Relaxed crystal structures

Hg3AsBr3 (P-3m1), relaxed in HSE06+D3:
{"group": "P-3m1", "cell": {"a": 7.931, "c": 7.48}, "sites": [["Hg", "1a", 0, 0, 0], ["Hg", "2d", "1/3", "2/3", 0.0274], ["Hg", "3f", 0.5, 0, 0.5], ["As", "2d", "1/3", "2/3", 0.3627], ["Br", "6i", 0.1715, 0.8285, 0.8026]]}

Ca3AsBr3 (Pm-3m), relaxed in HSE06+D3:
{"group": "Pm-3m", "cell": {"a": 5.835}, "sites": [["As", "1a", 0, 0, 0], ["Ca", "3d", 0.5, 0, 0], ["Br", "3c", 0, 0.5, 0.5]]}

HgBr2 (Cmc21), relaxed in HSE06+D3:
{"group": "Cmc2_1", "cell": {"a": 4.469, "b": 6.841, "c": 12.294}, "sites": [["Hg", "4a", 0, 0.333, 0], ["Br", "4a", 0, 0.0613, 0.1329], ["Br", "4a", 0, 0.3943, 0.3678]]}

HgBr2 (P42/nmc), relaxed in HSE06+D3:
{"group": "P4_2/nmc", "origin": 1, "cell": {"a": 4.149, "c": 11.154}, "sites": [["Hg", "2a", 0, 0, 0], ["Br", "4d", 0, 0.5, 0.1445]]}

HgBr2 (I-42d), relaxed in HSE06+D3:
{"group": "I-42d", "cell": {"a": 5.747, "c": 11.621}, "sites": [["Hg", "4a", 0, 0, 0], ["Br", "8d", 0.2877, 0.25, 0.125]]}

Ca2AsBr (R-3m), relaxed in HSE06+D3:
{"group": "R-3m", "cell": {"a": 4.249, "c": 20.585}, "sites": [["As", "3a", 0, 0, 0], ["Br", "3b", 0, 0, 0.5], ["Ca", "6c", 0, 0, 0.2627]]}

Mg2AsBr (I-42d), relaxed in HSE06+D3:
{"group": "I-42d", "cell": {"a": 5.906, "c": 12.458}, "sites": [["As", "4a", 0, 0, 0], ["Br", "4b", 0, 0, 0.5], ["Mg", "8d", 0.2111, 0.25, 0.125]]}

HgAs2O6 (P-31m), relaxed in HSE06+D3:
{"group": "P-31m", "cell": {"a": 4.828, "c": 4.983}, "sites": [["Hg", "1a", 0, 0, 0], ["As", "2d", "1/3", "2/3", 0.5], ["O", "6k", 0.3785, 0, 0.2966]]}
